Relaxed point defects in Sm3Cu3Sb4 (I-43d)

Each is one defect in a periodic cell, named by the atoms that it adds and removes. Nearby atoms may have rearranged, and its site needn't be the most stable one. Unless it was free, the lattice is the bulk crystal's, which may come from another functional.

One interstitial Zn atom (Cu18Sb24Sm18Zn, charge -2), loosely relaxed in r2SCAN:
61
Lattice="0 0 -9.661 0 9.661 0 14.4915 4.8305 -4.8305" pbc="T T T"
Sb 13.691 8.918 -13.728
Sm 14.437 12.072 -13.32
Sb 11.294 12.843 -12.813
Sm 8.478 4.898 -12.141
Cu 13.291 4.825 -12.013
Sm 11.027 9.651 -11.906
Sb 11.314 6.468 -11.359
Sb 7.986 8.01 -11.335
Sm 4.814 7.254 -10.855
Cu 9.627 12.082 -10.879
Sb 5.577 4.044 -10.444
Sb 4.044 10.427 -10.425
Sb 13.781 10.476 -10.424
Sm 2.384 3.646 -9.663
Cu 7.18 6.023 -9.702
Cu 2.406 8.473 -9.666
Sm 12.076 13.289 -9.662
Cu 12.137 8.457 -9.589
Sm 7.239 10.805 -9.59
Sb 8.836 4.081 -8.988
Sb 0.761 0.755 -8.868
Sb 10.397 10.453 -8.866
Sm 9.635 7.233 -8.645
Cu 4.798 2.409 -8.461
Sb 3.152 6.502 -8.042
Sb 12.887 6.465 -8.034
Sb 6.467 7.992 -8.031
Sm 6.007 4.82 -7.256
Cu 1.202 4.867 -7.281
Cu 10.851 4.922 -7.34
Sm 13.401 9.672 -7.261
Sm 3.57 9.671 -7.239
Cu 8.514 9.651 -7.088
Sb 3.166 3.202 -6.498
Sb 6.434 11.332 -6.485
Sb 12.817 12.805 -6.495
Sm 9.663 12.276 -6.193
Sm 0.002 2.454 -6.064
Cu 4.792 7.235 -6.064
Cu 14.474 7.224 -5.996
Sb 10.793 8.478 -6.016
Sb 8.865 5.654 -5.608
Sb 0.763 8.902 -5.609
Cu 2.391 1.243 -4.845
Cu 7.208 3.634 -4.844
Sm 12.091 5.87 -4.807
Sm 2.418 6.054 -4.839
Sm 7.081 8.372 -4.835
Cu 11.908 10.82 -4.841
Zn 9.429 9.991 -4.584
Sb 5.562 5.57 -4.066
Sb 4.004 8.916 -4.061
Cu 9.672 7.434 -3.698
Sm 4.783 2.427 -3.625
Cu 0.026 7.288 -3.628
Sb 1.626 3.192 -3.174
Sb 7.913 11.392 -3.114
Cu 3.602 4.84 -2.403
Sm 1.174 9.682 -2.415
Cu 6.008 9.674 -2.41
Sb 1.648 6.514 -1.652

One interstitial Zn atom (Cu18Sb24Sm18Zn, charge -1, atomic moments summing to 0.6 μB), loosely relaxed in r2SCAN:
61
Lattice="0 0 -9.661 0 9.661 0 14.4915 4.8305 -4.8305" pbc="T T T"
Sb 13.699 8.916 -13.736
Sm 14.45 12.071 -13.33
Sb 11.279 12.837 -12.841
Sm 8.462 4.909 -12.122
Cu 13.282 4.811 -12.038
Sm 11.002 9.654 -11.944
Sb 11.317 6.483 -11.351
Sb 7.985 8.017 -11.318
Sm 4.812 7.248 -10.857
Cu 9.639 12.089 -10.878
Sb 5.587 4.049 -10.437
Sb 4.049 10.42 -10.418
Sb 13.764 10.452 -10.433
Sm 2.398 3.634 -9.66
Cu 7.19 6.035 -9.687
Cu 2.407 8.468 -9.669
Sm 12.078 13.288 -9.665
Cu 12.13 8.462 -9.607
Sm 7.241 10.811 -9.587
Sb 8.845 4.092 -8.987
Sb 0.762 0.753 -8.877
Sb 10.404 10.448 -8.882
Sm 9.636 7.251 -8.608
Cu 4.812 2.404 -8.455
Sb 3.154 6.492 -8.042
Sb 12.88 6.48 -8.036
Sb 6.465 7.996 -8.017
Sm 6.007 4.816 -7.252
Cu 1.202 4.856 -7.279
Cu 10.86 4.934 -7.338
Sm 13.415 9.689 -7.277
Sm 3.578 9.662 -7.242
Cu 8.502 9.639 -7.089
Sb 3.176 3.195 -6.494
Sb 6.453 11.32 -6.471
Sb 12.841 12.825 -6.5
Sm 9.684 12.287 -6.233
Sm 0.007 2.437 -6.075
Cu 4.775 7.222 -6.061
Cu 14.482 7.234 -6.008
Sb 10.804 8.56 -5.933
Sb 8.876 5.65 -5.597
Sb 0.764 8.903 -5.617
Cu 11.932 10.831 -4.858
Cu 2.396 1.232 -4.844
Cu 7.226 3.634 -4.843
Sm 12.102 5.9 -4.811
Sm 2.409 6.035 -4.836
Sm 7.056 8.312 -4.815
Zn 9.318 10.021 -4.606
Sb 5.558 5.558 -4.064
Sb 3.996 8.908 -4.057
Cu 9.662 7.42 -3.682
Sm 4.782 2.423 -3.639
Cu 0.032 7.288 -3.646
Sb 1.63 3.182 -3.176
Sb 7.896 11.41 -3.08
Cu 3.604 4.829 -2.402
Sm 1.17 9.677 -2.416
Cu 6.001 9.667 -2.406
Sb 1.65 6.505 -1.656

One interstitial Zn atom (Cu18Sb24Sm18Zn, charge +1, atomic moments summing to 0.6 μB), loosely relaxed in r2SCAN:
61
Lattice="0 0 -9.661 0 9.661 0 14.4915 4.8305 -4.8305" pbc="T T T"
Sb 13.708 8.906 -13.738
Sm 14.468 12.07 -13.325
Sb 11.263 12.825 -12.857
Cu 13.274 4.794 -12.057
Sm 8.463 4.927 -12.11
Sm 11.046 9.645 -11.932
Sb 11.327 6.489 -11.338
Sb 7.989 8.04 -11.325
Sm 4.807 7.248 -10.878
Cu 9.651 12.097 -10.874
Sb 5.593 4.054 -10.441
Sb 4.06 10.416 -10.428
Sb 13.764 10.439 -10.428
Sm 2.411 3.616 -9.663
Cu 7.202 6.05 -9.684
Cu 2.413 8.458 -9.679
Sm 12.077 13.284 -9.668
Cu 12.14 8.454 -9.602
Sm 7.236 10.809 -9.591
Sb 8.858 4.108 -8.981
Sb 0.757 0.751 -8.887
Sb 10.407 10.442 -8.895
Sm 9.631 7.255 -8.597
Cu 4.84 2.393 -8.452
Sb 3.153 6.479 -8.046
Sb 12.87 6.492 -8.022
Sb 6.46 7.998 -8.017
Cu 1.201 4.84 -7.274
Sm 6 4.816 -7.262
Cu 10.869 4.942 -7.332
Sm 3.576 9.657 -7.263
Sm 13.407 9.702 -7.273
Cu 8.489 9.626 -7.105
Sb 3.171 3.179 -6.497
Sb 6.484 11.298 -6.452
Sb 12.835 12.841 -6.505
Sm 9.683 12.288 -6.285
Sm 0.009 2.413 -6.071
Cu 4.76 7.221 -6.074
Cu 14.487 7.246 -6.014
Sb 10.717 8.647 -5.842
Sb 8.894 5.64 -5.598
Sb 0.759 8.894 -5.615
Cu 7.246 3.645 -4.855
Cu 11.963 10.856 -4.86
Cu 2.394 1.213 -4.844
Sm 12.11 5.918 -4.812
Sm 2.4 6.028 -4.837
Sm 7.059 8.248 -4.831
Zn 9.257 10.09 -4.519
Sb 5.55 5.56 -4.08
Sb 4.004 8.901 -4.07
Sm 4.763 2.423 -3.669
Cu 9.683 7.396 -3.662
Cu 0.031 7.28 -3.643
Sb 1.627 3.174 -3.174
Sb 7.841 11.471 -3.03
Cu 3.606 4.814 -2.409
Sm 1.177 9.669 -2.416
Cu 5.998 9.664 -2.43
Sb 1.657 6.489 -1.663

One interstitial Ni atom (Cu18NiSb24Sm18), loosely relaxed in r2SCAN:
61
Lattice="0 0 -9.661 0 9.661 0 14.4915 4.8305 -4.8305" pbc="T T T"
Sb 13.698 8.893 -13.738
Sm 14.462 12.066 -13.318
Sb 11.272 12.821 -12.854
Cu 13.275 4.797 -12.065
Sm 8.437 4.892 -12.108
Sm 10.913 9.662 -11.987
Sb 11.322 6.483 -11.342
Sb 7.993 8.036 -11.329
Sm 14.49 7.246 -10.894
Sm 4.815 7.253 -10.879
Cu 9.641 12.116 -10.862
Sb 5.581 4.065 -10.429
Sb 4.062 10.426 -10.431
Sb 13.753 10.438 -10.444
Sm 2.402 3.613 -9.665
Cu 7.217 6.051 -9.673
Cu 2.417 8.458 -9.68
Sm 12.064 13.282 -9.672
Cu 12.122 8.459 -9.647
Sm 7.238 10.847 -9.622
Sb 0.751 0.751 -8.898
Sb 8.861 4.096 -8.93
Sb 10.411 10.445 -8.889
Sm 9.643 7.245 -8.575
Cu 4.839 2.407 -8.451
Sb 3.163 6.486 -8.037
Sb 12.859 6.472 -8.036
Sb 6.463 8.02 -8.025
Cu 1.2 4.842 -7.276
Sm 6.001 4.835 -7.253
Cu 10.856 4.886 -7.305
Sm 3.587 9.669 -7.266
Sm 13.358 9.681 -7.279
Cu 8.487 9.639 -7.161
Sb 3.164 3.183 -6.49
Sb 6.48 11.304 -6.472
Sb 12.814 12.825 -6.501
Cu 4.796 7.259 -6.06
Sm 9.636 12.182 -6.133
Cu 14.486 7.245 -6.029
Sb 10.657 8.664 -5.832
Sb 8.887 5.633 -5.613
Sb 0.759 8.899 -5.609
Cu 2.403 1.218 -4.833
Cu 7.231 3.654 -4.849
Sm 12.093 5.934 -4.831
Sm 2.409 6.041 -4.842
Sm 7.163 8.399 -4.837
Cu 11.998 10.837 -4.847
Ni 9.343 10.039 -4.499
Sb 5.556 5.598 -4.081
Sb 4.026 8.913 -4.07
Cu 9.69 7.328 -3.668
Sm 4.797 2.427 -3.647
Cu 0.023 7.263 -3.642
Sb 1.631 3.175 -3.179
Sb 7.915 11.411 -3.107
Cu 3.609 4.82 -2.413
Sm 1.178 9.662 -2.421
Cu 6.01 9.682 -2.42
Sb 1.657 6.485 -1.665

One interstitial P atom (Cu18PSb24Sm18, charge -1), loosely relaxed in r2SCAN:
61
Lattice="0 0 -9.661 0 9.661 0 14.4915 4.8305 -4.8305" pbc="T T T"
Sb 13.755 8.879 -13.766
Sm 14.49 12.066 -13.318
Sb 11.288 12.816 -12.868
Sm 10.976 9.62 -12.169
Cu 13.276 4.781 -12.097
Sm 8.506 5.005 -12.062
Sb 11.364 6.454 -11.341
Sb 7.983 8.047 -11.335
Sm 14.489 7.226 -10.893
Sm 4.823 7.262 -10.904
Cu 9.65 12.14 -10.872
Sb 13.768 10.418 -10.451
Sb 5.556 4.096 -10.411
Sb 4.046 10.426 -10.412
Sm 2.426 3.606 -9.679
Cu 7.224 6.045 -9.676
Cu 12.106 8.448 -9.682
Cu 2.424 8.457 -9.67
Sm 12.079 13.242 -9.694
Sm 7.227 10.776 -9.513
Sb 10.418 10.419 -8.974
Sb 0.763 0.748 -8.897
Sb 8.878 4.088 -8.914
Sm 9.68 7.23 -8.544
Cu 4.841 2.418 -8.439
Sb 12.874 6.454 -8.061
Sb 3.161 6.486 -8.039
Sb 6.449 7.981 -8.043
Cu 1.214 4.824 -7.282
Sm 6.014 4.828 -7.255
Cu 10.877 4.836 -7.323
Sm 3.601 9.674 -7.259
Sm 13.306 9.656 -7.298
Cu 8.501 9.56 -7.239
Sb 3.147 3.187 -6.505
Sb 12.87 12.852 -6.534
Sb 6.491 11.319 -6.444
Cu 4.792 7.257 -6.073
Sm 9.737 12.03 -6.117
Sb 10.621 8.731 -5.779
Sb 8.937 5.542 -5.631
Sb 0.767 8.879 -5.62
Sm 12.117 5.979 -4.878
Sm 7.283 8.255 -4.897
Cu 12.168 10.859 -4.905
Cu 2.384 1.206 -4.848
Cu 7.221 3.683 -4.838
Sm 2.411 6.061 -4.849
Sb 5.526 5.606 -4.097
Sb 4.065 8.917 -4.093
P 8.889 10.321 -4.126
Sm 4.696 2.456 -3.716
Cu 9.765 7.236 -3.687
Cu 0.029 7.244 -3.647
Sb 1.605 3.183 -3.191
Sb 7.567 11.763 -2.765
Cu 3.601 4.836 -2.414
Sm 1.201 9.651 -2.428
Cu 5.991 9.68 -2.413
Sb 1.654 6.482 -1.664
Cu 0.022 2.398 -1.22

One interstitial P atom (Cu18PSb24Sm18, charge +1), relaxed in r2SCAN:
61
Lattice="0 0 -9.661 0 9.661 0 14.4915 4.8305 -4.8305" pbc="T T T"
Sb 13.736 8.907 -13.723
Sb 11.297 12.825 -12.846
Cu 13.297 4.807 -12.057
Sm 8.509 4.924 -12.084
Sm 10.898 9.673 -12.094
Sb 11.358 6.499 -11.319
Sb 7.984 8.016 -11.336
Sm 4.816 7.238 -10.903
Sm 14.488 7.268 -10.883
Cu 9.692 12.109 -10.836
Sb 5.591 4.051 -10.453
Sb 4.07 10.41 -10.432
Sb 13.747 10.455 -10.449
Sm 2.4 3.622 -9.669
Cu 7.205 6.027 -9.684
Cu 2.431 8.464 -9.672
Cu 12.091 8.506 -9.674
Sm 12.091 13.304 -9.667
Sm 7.24 10.775 -9.512
Sb 8.879 4.101 -8.95
Sb 0.764 0.768 -8.897
Sb 10.418 10.441 -8.906
Sm 9.623 7.273 -8.572
Cu 4.823 2.424 -8.486
Sm 0.022 7.258 -8.458
Sb 3.156 6.47 -8.056
Sb 12.82 6.549 -8.018
Sb 6.46 7.984 -8.016
Cu 1.207 4.831 -7.269
Sm 6.01 4.812 -7.257
Cu 10.865 4.945 -7.323
Sm 3.594 9.673 -7.268
Sm 13.39 9.731 -7.29
Cu 8.476 9.609 -7.135
Sb 3.16 3.168 -6.511
Sb 6.433 11.357 -6.491
Sb 12.88 12.882 -6.516
Sm 9.759 12.22 -6.213
Cu 4.727 7.209 -6.085
Cu 14.478 7.273 -6.032
Sb 10.754 8.688 -5.712
Sb 8.908 5.584 -5.608
Sb 0.77 8.913 -5.602
Cu 12.176 10.902 -4.866
Cu 2.397 1.214 -4.84
Cu 7.263 3.606 -4.818
Sm 12.126 5.929 -4.802
Sm 2.395 6.022 -4.841
Sm 7.07 8.121 -4.835
P 8.877 10.113 -4.743
Sb 5.513 5.516 -4.08
Sb 4.022 8.891 -4.067
Sm 4.752 2.394 -3.67
Cu 9.725 7.235 -3.651
Cu 0.047 7.288 -3.648
Sb 1.627 3.175 -3.177
Sb 7.801 11.543 -2.856
Cu 3.599 4.806 -2.411
Sm 1.195 9.673 -2.408
Cu 6.017 9.66 -2.416
Sb 1.665 6.492 -1.664

One interstitial P atom (Cu18PSb24Sm18, charge +3), loosely relaxed in r2SCAN:
61
Lattice="0 0 -9.661 0 9.661 0 14.4915 4.8305 -4.8305" pbc="T T T"
Sb 13.721 8.901 -13.726
Sb 11.288 12.828 -12.858
Cu 13.283 4.812 -12.073
Sm 8.53 4.974 -12.091
Sm 10.942 9.687 -12.072
Sb 11.359 6.521 -11.33
Sb 7.989 8.044 -11.321
Sm 4.809 7.237 -10.877
Cu 9.648 12.098 -10.874
Sb 5.611 4.026 -10.439
Sb 4.065 10.404 -10.411
Sb 13.749 10.443 -10.45
Sm 2.4 3.591 -9.683
Cu 7.23 6.041 -9.683
Cu 2.427 8.449 -9.675
Cu 12.098 8.497 -9.672
Sm 12.088 13.304 -9.678
Sm 7.234 10.755 -9.536
Sb 8.894 4.1 -8.956
Sb 0.761 0.761 -8.901
Sb 10.436 10.451 -8.902
Sm 9.638 7.265 -8.569
Cu 4.836 2.399 -8.468
Sm 0.028 7.256 -8.455
Sb 3.163 6.453 -8.059
Sb 12.837 6.552 -8.029
Sb 6.458 7.988 -7.988
Cu 1.231 4.82 -7.267
Sm 6.063 4.827 -7.26
Cu 10.887 4.958 -7.341
Sm 3.56 9.635 -7.265
Sm 13.421 9.742 -7.299
Cu 8.472 9.616 -7.067
Sb 3.193 3.142 -6.498
Sb 12.903 12.887 -6.524
Sb 6.425 11.347 -6.438
Sm 9.806 12.263 -6.218
Sm 0.001 2.419 -6.055
Cu 4.722 7.188 -6.077
Cu 14.468 7.265 -6.027
Sb 10.767 8.782 -5.711
Sb 8.915 5.61 -5.612
Sb 0.756 8.899 -5.614
Cu 12.187 10.925 -4.877
Cu 2.372 1.19 -4.847
Cu 7.259 3.635 -4.837
Sm 12.108 5.917 -4.818
Sm 2.403 5.993 -4.829
Sm 7.012 8.113 -4.77
P 8.831 10.128 -4.804
Sb 5.524 5.494 -4.089
Sb 3.997 8.871 -4.062
Sm 4.7 2.372 -3.69
Cu 0.058 7.283 -3.658
Cu 9.73 7.296 -3.67
Sb 1.621 3.167 -3.17
Sb 7.694 11.612 -2.872
Cu 3.626 4.774 -2.403
Sm 1.187 9.662 -2.404
Cu 5.985 9.655 -2.41
Sb 1.686 6.473 -1.67

One interstitial P atom (Cu18PSb24Sm18, atomic moments summing to 0.6 μB), relaxed in r2SCAN:
61
Lattice="0 0 -9.661 0 9.661 0 14.4915 4.8305 -4.8305" pbc="T T T"
Sb 13.743 8.889 -13.746
Sb 11.289 12.828 -12.859
Cu 13.28 4.794 -12.09
Sm 8.535 4.991 -12.074
Sm 10.945 9.657 -12.121
Sb 11.364 6.479 -11.334
Sb 7.977 8.036 -11.336
Sm 14.485 7.245 -10.889
Sm 4.817 7.25 -10.915
Cu 9.668 12.143 -10.842
Sb 5.577 4.067 -10.429
Sb 4.059 10.415 -10.418
Sb 13.764 10.433 -10.449
Sm 2.417 3.599 -9.679
Cu 7.212 6.032 -9.688
Cu 2.424 8.455 -9.678
Cu 12.103 8.469 -9.675
Sm 12.084 13.278 -9.68
Sm 7.234 10.749 -9.5
Sb 10.423 10.429 -8.952
Sb 0.758 0.753 -8.904
Sb 8.879 4.1 -8.921
Sm 9.652 7.245 -8.567
Sm 0.003 7.244 -8.478
Cu 4.845 2.413 -8.447
Sb 3.157 6.471 -8.056
Sb 12.846 6.5 -8.034
Sb 6.443 7.966 -8.046
Cu 1.212 4.824 -7.285
Sm 6.03 4.81 -7.25
Cu 10.872 4.881 -7.315
Sm 3.594 9.669 -7.27
Sm 13.344 9.692 -7.295
Cu 8.496 9.562 -7.211
Sb 3.154 3.178 -6.509
Sb 6.487 11.311 -6.453
Sb 12.871 12.867 -6.524
Sm 9.747 12.084 -6.164
Cu 4.759 7.232 -6.088
Sb 10.636 8.739 -5.763
Sb 8.929 5.554 -5.62
Sb 0.763 8.894 -5.619
Cu 2.384 1.207 -4.855
Sm 7.199 8.22 -4.895
Cu 12.173 10.875 -4.889
Cu 7.247 3.642 -4.819
Sm 2.403 6.042 -4.849
Sm 12.116 5.973 -4.847
P 8.913 10.245 -4.292
Sb 5.529 5.57 -4.104
Sb 4.05 8.906 -4.092
Sm 4.711 2.427 -3.714
Cu 9.748 7.258 -3.672
Cu 0.035 7.266 -3.649
Sb 1.614 3.179 -3.188
Sb 7.631 11.711 -2.748
Cu 3.61 4.815 -2.418
Sm 1.195 9.659 -2.425
Cu 5.997 9.673 -2.414
Sb 1.66 6.481 -1.67
Cu 0.007 2.418 -1.214

One interstitial P atom (Cu18PSb24Sm18, charge +2, atomic moments summing to 0.6 μB), relaxed in r2SCAN:
61
Lattice="0 0 -9.661 0 9.661 0 14.4915 4.8305 -4.8305" pbc="T T T"
Sb 13.732 8.904 -13.725
Sb 11.292 12.825 -12.853
Cu 13.289 4.81 -12.063
Sm 8.515 4.947 -12.089
Sm 10.925 9.678 -12.082
Sb 11.357 6.51 -11.325
Sb 7.987 8.031 -11.322
Sm 4.811 7.238 -10.885
Sm 14.49 7.26 -10.886
Cu 9.665 12.098 -10.86
Sb 5.596 4.043 -10.443
Sb 4.068 10.41 -10.42
Sb 13.75 10.451 -10.449
Sm 2.401 3.606 -9.675
Cu 7.216 6.035 -9.681
Cu 2.428 8.46 -9.672
Cu 12.096 8.502 -9.672
Sm 12.086 13.302 -9.673
Sm 7.235 10.771 -9.531
Sb 8.882 4.096 -8.952
Sb 0.76 0.767 -8.9
Sb 10.426 10.444 -8.903
Sm 9.63 7.263 -8.574
Cu 4.828 2.415 -8.472
Sm 0.025 7.259 -8.456
Sb 3.158 6.463 -8.058
Sb 12.829 6.549 -8.025
Sb 6.457 7.988 -7.996
Cu 1.218 4.827 -7.269
Sm 6.03 4.822 -7.259
Cu 10.876 4.948 -7.333
Sm 3.576 9.658 -7.266
Sm 13.416 9.74 -7.297
Cu 8.477 9.611 -7.095
Sb 3.175 3.161 -6.499
Sb 6.429 11.349 -6.468
Sb 12.889 12.885 -6.518
Sm 9.779 12.242 -6.205
Cu 4.719 7.2 -6.079
Cu 14.473 7.269 -6.03
Sb 10.789 8.721 -5.733
Sb 8.913 5.599 -5.61
Sb 0.763 8.908 -5.608
Cu 12.186 10.911 -4.873
Cu 2.384 1.208 -4.844
Cu 7.258 3.624 -4.832
Sm 12.118 5.918 -4.81
Sm 2.396 6.009 -4.834
Sm 7.023 8.124 -4.794
P 8.889 10.085 -4.768
Sb 5.516 5.501 -4.083
Sb 4.003 8.887 -4.063
Sm 4.729 2.388 -3.678
Cu 0.052 7.291 -3.653
Cu 9.722 7.267 -3.661
Sb 1.624 3.174 -3.175
Sb 7.759 11.562 -2.892
Cu 3.607 4.796 -2.407
Sm 1.19 9.67 -2.405
Cu 5.999 9.66 -2.41
Sb 1.673 6.487 -1.664
